Relaxed surfaces of BiCrO3 (Pnma)

Miller indices refer to the conventional cell with roughly a = 5.5 Å, b = 7.7 Å, c = 5.4 Å. A slab's termination, or an adsorbate's site, needn't be the most stable one. Unless it was free, the lattice is the bulk crystal's, which may come from another functional.

A (121) slab (12 Bi, 12 Cr and 36 O atoms), relaxed in r2SCAN+U:
60
Lattice="7.764 0 0 -0.2413 10.9613 0 0 0 22.3289" pbc="T T F"
O 3.582 1.517 6.143
O 7.167 9.356 6.115
O 4.03 7.161 6.191
O 7.595 3.611 6.36
O 1.894 5.544 6.828
Bi 1.988 2.84 6.902
Bi 5.707 2.832 7.031
Cr 3.959 0.103 7.243
Cr 3.843 5.589 7.241
Bi 5.809 8.051 7.192
Cr -0.15 10.771 7.185
O 5.997 0.558 7.256
Cr 0.023 5.268 7.329
Bi 2.019 7.96 7.286
O 5.781 5.33 7.417
O 1.842 10.435 7.36
O 0.765 1.594 8.327
O 3.46 3.82 8.322
O 0.153 7.068 8.268
O 4.298 9.359 8.286
O 3.475 6.687 8.734
O 3.768 1.035 8.899
O 7.404 9.87 8.851
O 0.357 4.387 8.957
O 5.941 2.695 9.251
O 1.941 8.602 9.637
Bi 1.862 0.006 9.669
Bi 5.842 0.14 9.706
Cr 0.115 2.722 9.911
Cr 3.998 2.723 9.912
Cr -0.005 8.203 9.911
Cr 3.876 8.203 9.911
Bi 2.153 5.302 10.115
Bi 6.134 5.44 10.159
O 5.811 7.804 10.183
O 2.055 2.75 10.57
O 7.642 1.055 10.863
O 4.228 4.411 10.924
O 0.35 6.536 10.972
O 4.276 9.72 11.088
O 4.538 1.628 11.503
O 7.23 3.847 11.497
O 3.457 7.05 11.539
O -0.166 9.338 11.553
O 2.214 0.128 12.399
Cr 0.205 0.176 12.493
O 5.914 5.972 12.461
Bi 5.732 8.449 12.534
O 2 4.886 12.562
Cr 4.035 5.343 12.58
Cr 0.145 5.636 12.639
Bi 1.945 8.354 12.629
Cr 3.91 10.82 12.581
Bi 2.284 2.608 12.791
Bi 6.004 2.609 12.924
O 5.859 10.856 12.993
O 0.398 1.83 13.465
O 3.72 9.247 13.631
O 4.414 3.931 13.68
O 0.602 7.045 13.711

A (121) slab with H added as an adsorbate (12 Bi, 12 Cr, 1 H and 36 O atoms, net moment 1 μB), relaxed in r2SCAN+U with the first 20 atoms held:
61
Lattice="7.764 0 0 -0.2413 10.9613 0 0 0 22.3289" pbc="T T F"
O 3.582 1.517 6.143
O 7.167 9.356 6.115
O 4.03 7.161 6.191
O 7.595 3.611 6.36
O 1.894 5.544 6.828
Bi 1.988 2.84 6.902
Bi 5.707 2.832 7.031
Cr 3.959 0.103 7.243
Cr 3.843 5.589 7.241
Bi 5.809 8.051 7.192
Cr -0.15 10.771 7.185
O 5.997 0.558 7.256
Cr 0.023 5.268 7.329
Bi 2.019 7.96 7.286
O 5.781 5.33 7.417
O 1.842 10.435 7.36
O 0.765 1.594 8.327
O 3.46 3.82 8.322
O 0.153 7.068 8.268
O 4.298 9.359 8.286
O 3.43 6.702 8.728
O 3.774 1.044 8.892
O 7.403 9.876 8.854
O 0.359 4.386 8.964
O 5.946 2.703 9.251
Bi 5.838 0.152 9.697
O 1.937 8.618 9.687
Bi 1.629 10.96 9.662
Cr 0.128 2.7 9.913
Cr 3.983 2.739 9.916
Cr -0.003 8.185 9.929
Cr 3.866 8.216 9.914
Bi 2.063 5.368 10.148
Bi 6.143 5.401 10.155
O 5.794 7.769 10.2
O 2.056 2.75 10.575
O 7.674 1.019 10.857
O 4.193 4.428 10.915
O 0.32 6.583 10.973
O 4.294 9.733 11.071
O 4.517 1.637 11.527
O 7.223 3.793 11.491
O 3.466 7.121 11.577
O -0.19 9.268 11.619
O 1.951 10.725 12.379
Cr 0.195 0.123 12.489
O 5.817 5.904 12.468
Bi 5.748 8.228 12.485
O 1.963 4.831 12.625
Cr 3.961 5.296 12.589
Cr 3.974 10.813 12.57
Bi 2.002 8.443 12.714
Bi 2.337 2.657 12.801
Cr -0.014 5.369 12.779
O 6.081 0.091 13.029
Bi 6.072 2.551 13.001
O 0.44 1.762 13.454
O 3.777 9.235 13.633
O 4.271 3.874 13.686
O 0.179 7.013 13.914
H 0.062 6.88 14.86

A (121) slab with H added as an adsorbate (12 Bi, 12 Cr, 1 H and 36 O atoms, net moment 1 μB), relaxed in r2SCAN+U with the first 20 atoms held:
61
Lattice="7.764 0 0 -0.2413 10.9613 0 0 0 22.3289" pbc="T T F"
O 3.582 1.517 6.143
O 7.167 9.356 6.115
O 4.03 7.161 6.191
O 7.595 3.611 6.36
O 1.894 5.544 6.828
Bi 1.988 2.84 6.902
Bi 5.707 2.832 7.031
Cr 3.959 0.103 7.243
Cr 3.843 5.589 7.241
Bi 5.809 8.051 7.192
Cr -0.15 10.771 7.185
O 5.997 0.558 7.256
Cr 0.023 5.268 7.329
Bi 2.019 7.96 7.286
O 5.781 5.33 7.417
O 1.842 10.435 7.36
O 0.765 1.594 8.327
O 3.46 3.82 8.322
O 0.153 7.068 8.268
O 4.298 9.359 8.286
O 3.431 6.7 8.731
O 3.773 1.047 8.894
O 7.405 9.877 8.855
O 0.353 4.387 8.97
O 5.945 2.698 9.254
Bi 5.834 0.153 9.694
O 1.935 8.616 9.679
Bi 1.629 10.955 9.66
Cr 0.124 2.699 9.913
Cr 3.981 2.744 9.918
Cr -0.005 8.188 9.924
Cr 3.866 8.219 9.914
Bi 2.058 5.379 10.143
Bi 6.14 5.416 10.154
O 5.795 7.78 10.201
O 2.052 2.754 10.582
O 7.676 1.017 10.853
O 4.183 4.435 10.917
O 0.311 6.578 10.97
O 4.274 9.741 11.063
O 4.518 1.639 11.532
O 7.204 3.794 11.503
O 3.45 7.124 11.572
O -0.169 9.267 11.615
O 1.957 10.721 12.39
Cr 0.196 0.129 12.484
O 5.81 5.92 12.461
Bi 5.768 8.249 12.494
O 1.954 4.836 12.649
Cr 3.961 5.313 12.581
Cr 3.98 10.808 12.573
Bi 2.005 8.448 12.72
Bi 2.328 2.667 12.798
Cr -0.027 5.383 12.789
O 6.091 0.051 13.017
Bi 6.05 2.56 12.999
O 0.444 1.781 13.438
O 3.782 9.231 13.637
O 4.305 3.895 13.681
O 0.108 7.052 13.919
H -0.016 6.933 14.865

A (121) slab with H added as an adsorbate (12 Bi, 12 Cr, 1 H and 36 O atoms, net moment 1 μB), relaxed in r2SCAN+U with the first 20 atoms held:
61
Lattice="7.764 0 0 -0.2413 10.9613 0 0 0 22.3289" pbc="T T F"
O 3.582 1.517 6.143
O 7.167 9.356 6.115
O 4.03 7.161 6.191
O 7.595 3.611 6.36
O 1.894 5.544 6.828
Bi 1.988 2.84 6.902
Bi 5.707 2.832 7.031
Cr 3.959 0.103 7.243
Cr 3.843 5.589 7.241
Bi 5.809 8.051 7.192
Cr -0.15 10.771 7.185
O 5.997 0.558 7.256
Cr 0.023 5.268 7.329
Bi 2.019 7.96 7.286
O 5.781 5.33 7.417
O 1.842 10.435 7.36
O 0.765 1.594 8.327
O 3.46 3.82 8.322
O 0.153 7.068 8.268
O 4.298 9.359 8.286
O 3.464 6.686 8.727
O 3.777 1.034 8.907
O 7.398 9.87 8.857
O 0.354 4.389 8.959
O 5.943 2.709 9.247
Bi 1.859 0.029 9.688
Bi 5.806 0.116 9.732
O 1.944 8.608 9.674
Cr 0.114 2.72 9.911
Cr 4.008 2.734 9.905
Cr 0.006 8.198 9.881
Cr 3.881 8.199 9.922
Bi 2.156 5.29 10.111
Bi 6.13 5.427 10.157
O 5.834 7.808 10.181
O 2.062 2.75 10.569
O 7.639 1.046 10.856
O 4.233 4.421 10.92
O 0.389 6.568 10.974
O 4.282 9.632 11.152
O 4.591 1.669 11.481
O 7.243 3.862 11.5
O 3.435 7.052 11.542
O -0.103 9.305 11.583
O 2.19 0.207 12.341
O 5.919 5.974 12.43
Cr 0.22 0.224 12.51
Bi 5.755 8.52 12.46
O 1.996 4.918 12.569
Cr 4.031 5.37 12.569
Cr 0.137 5.63 12.608
Bi 1.86 8.357 12.56
Cr 4.16 0.087 12.71
Bi 2.289 2.594 12.809
Bi 5.972 2.639 12.965
O 5.911 10.831 13.006
O 0.395 1.853 13.5
O 0.555 7.11 13.648
O 4.417 3.978 13.698
O 3.649 9.404 13.891
H 3.73 9.537 14.841

A (121) slab with H added as an adsorbate (12 Bi, 12 Cr, 1 H and 36 O atoms, net moment 1 μB), relaxed in r2SCAN+U with the first 20 atoms held:
61
Lattice="7.764 0 0 -0.2413 10.9613 0 0 0 22.3289" pbc="T T F"
O 3.582 1.517 6.143
O 7.167 9.356 6.115
O 4.03 7.161 6.191
O 7.595 3.611 6.36
O 1.894 5.544 6.828
Bi 1.988 2.84 6.902
Bi 5.707 2.832 7.031
Cr 3.959 0.103 7.243
Cr 3.843 5.589 7.241
Bi 5.809 8.051 7.192
Cr -0.15 10.771 7.185
O 5.997 0.558 7.256
Cr 0.023 5.268 7.329
Bi 2.019 7.96 7.286
O 5.781 5.33 7.417
O 1.842 10.435 7.36
O 0.765 1.594 8.327
O 3.46 3.82 8.322
O 0.153 7.068 8.268
O 4.298 9.359 8.286
O 3.485 6.686 8.746
O 3.767 1.019 8.893
O 7.402 9.862 8.852
O 0.388 4.392 8.953
O 5.95 2.714 9.24
O 1.94 8.611 9.629
Bi 5.838 0.127 9.697
Bi 1.63 10.954 9.654
Cr 0.124 2.73 9.889
Cr 4.007 2.724 9.904
Cr -0.003 8.189 9.924
Cr 3.872 8.222 9.914
Bi 2.189 5.293 10.155
Bi 6.072 5.368 10.189
O 5.806 7.808 10.232
O 2.048 2.758 10.574
O 7.62 1.08 10.869
O 4.247 4.324 10.944
O 0.371 6.554 10.99
O 4.265 9.761 11.075
O 4.528 1.644 11.503
O 7.248 3.854 11.473
O 3.471 7.104 11.549
O -0.18 9.353 11.581
O 2.21 0.129 12.425
Cr 0.223 0.183 12.474
O 5.919 6.021 12.502
Bi 5.739 8.314 12.506
O 1.953 4.904 12.604
Cr 0.137 5.666 12.65
Cr 3.926 10.845 12.577
Bi 1.962 8.383 12.682
Bi 2.297 2.657 12.753
Cr 3.94 5.545 12.791
Bi 6.078 2.537 12.888
O 6.095 0.176 13.02
O 0.398 1.9 13.398
O 3.75 9.284 13.64
O 0.568 7.07 13.741
O 4.322 4.065 14.073
H 4.451 4.328 14.991

A (121) slab with H added as an adsorbate (12 Bi, 12 Cr, 1 H and 36 O atoms, net moment 1 μB), relaxed in r2SCAN+U with the first 20 atoms held:
61
Lattice="7.764 0 0 -0.2413 10.9613 0 0 0 22.3289" pbc="T T F"
O 3.582 1.517 6.143
O 7.167 9.356 6.115
O 4.03 7.161 6.191
O 7.595 3.611 6.36
O 1.894 5.544 6.828
Bi 1.988 2.84 6.902
Bi 5.707 2.832 7.031
Cr 3.959 0.103 7.243
Cr 3.843 5.589 7.241
Bi 5.809 8.051 7.192
Cr -0.15 10.771 7.185
O 5.997 0.558 7.256
Cr 0.023 5.268 7.329
Bi 2.019 7.96 7.286
O 5.781 5.33 7.417
O 1.842 10.435 7.36
O 0.765 1.594 8.327
O 3.46 3.82 8.322
O 0.153 7.068 8.268
O 4.298 9.359 8.286
O 3.45 6.705 8.722
O 3.767 0.996 8.925
O 0.391 4.377 8.92
O 7.398 9.889 8.867
O 5.934 2.738 9.255
O 1.941 8.641 9.666
Bi 1.632 10.957 9.7
Bi 5.884 0.127 9.759
Cr 0.118 2.735 9.922
Cr 3.987 2.718 9.886
Cr -0.025 8.2 9.922
Cr 3.882 8.207 9.915
Bi 2.127 5.293 10.073
Bi 6.161 5.382 10.107
O 5.8 7.746 10.158
O 2.078 2.793 10.509
O 4.234 4.417 10.867
O 0.34 6.539 10.964
O 7.427 1.281 11.106
O 4.316 9.719 11.089
O 7.343 3.909 11.452
O 7.481 9.304 11.52
O 4.356 1.637 11.566
O 3.585 7.072 11.6
O 1.944 10.913 12.394
O 2.033 4.909 12.513
Cr 4.023 5.288 12.534
O 5.905 5.906 12.518
Bi 5.647 8.25 12.512
Cr 0.144 5.6 12.613
Cr 3.856 10.741 12.618
Bi 2.4 2.665 12.729
Bi 1.871 8.348 12.672
Bi 6.121 2.327 12.791
Cr -0.022 10.856 12.757
O 5.96 0.068 13.115
O 4.185 3.669 13.502
O 0.542 6.988 13.739
O 3.685 9.155 13.651
O 0.4 1.485 14.001
H 0.181 1.29 14.917

A (121) slab with H added as an adsorbate (12 Bi, 12 Cr, 1 H and 36 O atoms, net moment 1 μB), relaxed in r2SCAN+U with the first 20 atoms held:
61
Lattice="7.764 0 0 -0.2413 10.9613 0 0 0 22.3289" pbc="T T F"
O 3.582 1.517 6.143
O 7.167 9.356 6.115
O 4.03 7.161 6.191
O 7.595 3.611 6.36
O 1.894 5.544 6.828
Bi 1.988 2.84 6.902
Bi 5.707 2.832 7.031
Cr 3.959 0.103 7.243
Cr 3.843 5.589 7.241
Bi 5.809 8.051 7.192
Cr -0.15 10.771 7.185
O 5.997 0.558 7.256
Cr 0.023 5.268 7.329
Bi 2.019 7.96 7.286
O 5.781 5.33 7.417
O 1.842 10.435 7.36
O 0.765 1.594 8.327
O 3.46 3.82 8.322
O 0.153 7.068 8.268
O 4.298 9.359 8.286
O 3.46 6.687 8.749
O 3.78 1.016 8.893
O 0.427 4.383 8.933
O 7.408 9.857 8.862
O 5.965 2.724 9.243
Bi 5.854 0.154 9.705
O 1.938 8.619 9.709
Bi 1.623 10.958 9.67
Cr 0.152 2.73 9.899
Cr 3.998 2.725 9.893
Cr 3.874 8.229 9.919
Cr -0.008 8.185 9.958
Bi 2.172 5.277 10.122
Bi 6.053 5.354 10.137
O 5.799 7.776 10.209
O 2.069 2.809 10.544
O 4.228 4.376 10.846
O 7.672 1.064 10.873
O 0.386 6.589 11.079
O 4.304 9.753 11.083
O 4.522 1.635 11.489
O 7.286 3.895 11.451
O 3.526 7.184 11.624
O 7.537 9.306 11.623
O 5.891 5.929 12.45
O 1.939 10.781 12.364
Cr 0.18 0.184 12.517
Bi 5.685 8.247 12.483
Cr 0.051 5.522 12.588
Cr 3.954 10.858 12.569
O 1.896 4.861 12.715
Bi 2.019 8.487 12.709
Bi 2.333 2.696 12.814
Cr 3.923 5.445 12.784
Bi 5.986 2.578 12.945
O 6.052 0.183 13.053
O 0.425 1.801 13.504
O 4.227 3.756 13.708
O 3.764 9.304 13.651
O 0.275 6.958 13.892
H 0.47 6.667 14.79

A (121) slab with H added as an adsorbate (12 Bi, 12 Cr, 1 H and 36 O atoms, net moment 1 μB), relaxed in r2SCAN+U with the first 20 atoms held:
61
Lattice="7.764 0 0 -0.2413 10.9613 0 0 0 22.3289" pbc="T T F"
O 3.582 1.517 6.143
O 7.167 9.356 6.115
O 4.03 7.161 6.191
O 7.595 3.611 6.36
O 1.894 5.544 6.828
Bi 1.988 2.84 6.902
Bi 5.707 2.832 7.031
Cr 3.959 0.103 7.243
Cr 3.843 5.589 7.241
Bi 5.809 8.051 7.192
Cr -0.15 10.771 7.185
O 5.997 0.558 7.256
Cr 0.023 5.268 7.329
Bi 2.019 7.96 7.286
O 5.781 5.33 7.417
O 1.842 10.435 7.36
O 0.765 1.594 8.327
O 3.46 3.82 8.322
O 0.153 7.068 8.268
O 4.298 9.359 8.286
O 3.552 6.651 8.785
O 3.768 1.038 8.881
O 7.408 9.859 8.858
O 0.366 4.39 8.951
O 5.936 2.715 9.245
O 1.939 8.577 9.543
Bi 1.665 10.905 9.641
Bi 5.804 0.114 9.695
Cr 0.118 2.717 9.886
Cr 3.987 2.736 9.913
Cr 0.005 8.18 9.923
Cr 3.868 8.248 9.954
Bi 2.156 5.338 10.107
Bi 6.017 5.384 10.141
O 5.815 7.874 10.305
O 2.036 2.779 10.577
O 7.638 1.061 10.864
O 3.999 9.899 10.947
O 4.179 4.351 10.957
O 0.284 6.5 10.963
O 4.514 1.667 11.525
O 7.211 3.839 11.46
O 3.317 7.169 11.546
O 0.023 9.29 11.619
Cr 0.314 0.164 12.449
O 5.812 5.981 12.43
Cr 0.008 5.625 12.613
O 1.995 10.849 12.6
Cr 4.016 10.822 12.57
Bi 2.315 2.763 12.749
O 1.867 4.943 12.7
Bi 6.078 8.188 12.684
Cr 3.843 5.604 12.755
Bi 6.119 2.498 12.885
Bi 2.105 8.47 12.912
O 6.161 0.185 12.951
O 0.445 1.891 13.367
O 0.057 7.143 13.667
O 3.94 9.305 13.67
O 4.23 4.113 14.016
H 4.175 4.329 14.951

A (121) slab with H added as an adsorbate (12 Bi, 12 Cr, 1 H and 36 O atoms, net moment 1 μB), relaxed in r2SCAN+U with the first 20 atoms held:
61
Lattice="7.764 0 0 -0.2413 10.9613 0 0 0 22.3289" pbc="T T F"
O 3.582 1.517 6.143
O 7.167 9.356 6.115
O 4.03 7.161 6.191
O 7.595 3.611 6.36
O 1.894 5.544 6.828
Bi 1.988 2.84 6.902
Bi 5.707 2.832 7.031
Cr 3.959 0.103 7.243
Cr 3.843 5.589 7.241
Bi 5.809 8.051 7.192
Cr -0.15 10.771 7.185
O 5.997 0.558 7.256
Cr 0.023 5.268 7.329
Bi 2.019 7.96 7.286
O 5.781 5.33 7.417
O 1.842 10.435 7.36
O 0.765 1.594 8.327
O 3.46 3.82 8.322
O 0.153 7.068 8.268
O 4.298 9.359 8.286
O 3.419 6.705 8.726
O 3.774 1.042 8.893
O 7.404 9.877 8.855
O 0.367 4.385 8.962
O 5.949 2.699 9.253
Bi 1.868 0.007 9.665
Bi 5.843 0.153 9.695
O 1.938 8.623 9.721
Cr 0.129 2.702 9.912
Cr 3.987 2.737 9.916
Cr -0.007 8.188 9.931
Cr 3.87 8.212 9.909
Bi 2.07 5.356 10.145
Bi 6.153 5.404 10.169
O 5.794 7.765 10.191
O 2.058 2.745 10.572
O 7.665 1.026 10.861
O 4.206 4.42 10.919
O 0.335 6.588 10.974
O 4.306 9.721 11.083
O 4.512 1.634 11.524
O 7.236 3.798 11.49
O 3.503 7.106 11.58
O 7.546 9.281 11.612
O 1.941 10.759 12.367
Cr 0.184 0.128 12.491
O 5.836 5.904 12.482
Bi 5.702 8.245 12.475
O 1.98 4.82 12.619
Cr 3.978 5.287 12.591
Cr 3.956 10.815 12.571
Bi 1.98 8.436 12.655
Bi 2.336 2.644 12.799
Cr 0.014 5.368 12.782
O 6.068 0.091 13.038
Bi 6.066 2.549 12.992
O 0.437 1.764 13.461
O 3.748 9.23 13.622
O 4.278 3.859 13.691
O 0.308 6.999 13.919
H 0.34 6.866 14.871

A (121) slab (12 Bi, 12 Cr and 36 O atoms), relaxed in r2SCAN+U with the first 20 atoms held:
60
Lattice="7.764 0 0 -0.2413 10.9613 0 0 0 22.3289" pbc="T T F"
O 3.582 1.517 6.143
O 7.167 9.356 6.115
O 4.03 7.161 6.191
O 7.595 3.611 6.36
O 1.894 5.544 6.828
Bi 1.988 2.84 6.902
Bi 5.707 2.832 7.031
Cr 3.959 0.103 7.243
Cr 3.843 5.589 7.241
Bi 5.809 8.051 7.192
Cr -0.15 10.771 7.185
O 5.997 0.558 7.256
Cr 0.023 5.268 7.329
Bi 2.019 7.96 7.286
O 5.781 5.33 7.417
O 1.842 10.435 7.36
O 0.765 1.594 8.327
O 3.46 3.82 8.322
O 0.153 7.068 8.268
O 4.298 9.359 8.286
O 3.529 6.668 8.757
O 3.773 1.051 8.889
O 7.404 9.86 8.856
O 0.323 4.392 8.96
O 5.93 2.72 9.252
O 1.931 8.569 9.58
Bi 5.802 0.115 9.718
Bi 1.652 10.923 9.666
Cr 0.117 2.707 9.907
Cr 3.98 2.736 9.911
Cr -0.006 8.194 9.917
Cr 3.871 8.226 9.951
Bi 2.132 5.361 10.085
Bi 6.098 5.405 10.075
O 5.812 7.842 10.274
O 2.048 2.777 10.569
O 7.677 1.03 10.846
O 4.16 4.448 10.905
O 0.27 6.494 10.953
O 4.019 9.867 10.952
O 4.521 1.665 11.518
O 7.194 3.836 11.477
O 3.357 7.096 11.535
O -0.046 9.283 11.599
O 5.823 5.935 12.436
Cr 0.249 0.17 12.481
O 1.973 10.825 12.522
O 1.919 4.913 12.635
Cr 3.943 5.355 12.568
Cr 0.028 5.597 12.605
Cr 4.004 10.785 12.578
Bi 6.049 8.181 12.675
Bi 2.309 2.687 12.787
Bi 2.054 8.475 12.802
O 6.124 0.07 12.944
Bi 6.022 2.559 12.94
O 0.417 1.835 13.43
O 4.283 3.928 13.649
O 0.077 7.139 13.629
O 3.875 9.249 13.655
